Relaxed surfaces of ZrNTe (R-3m)

Miller indices refer to the conventional cell with roughly a = 3.7 Å, c = 27.7 Å. A slab's termination, or an adsorbate's site, needn't be the most stable one. Unless it was free, the lattice is the bulk crystal's, which may come from another functional.

A (0001) slab (2 N, 2 Te and 2 Zr atoms), relaxed in r2SCAN:
6
Lattice="3.5798 0 0 -1.7899 3.1002 0 0 0 22.5104" pbc="T T F"
Te 0 0 7.504
Zr 0 2.067 9.925
N 1.79 1.033 10.363
N 0 2.067 12.148
Zr 1.79 1.033 12.586
Te 0 0 15.006
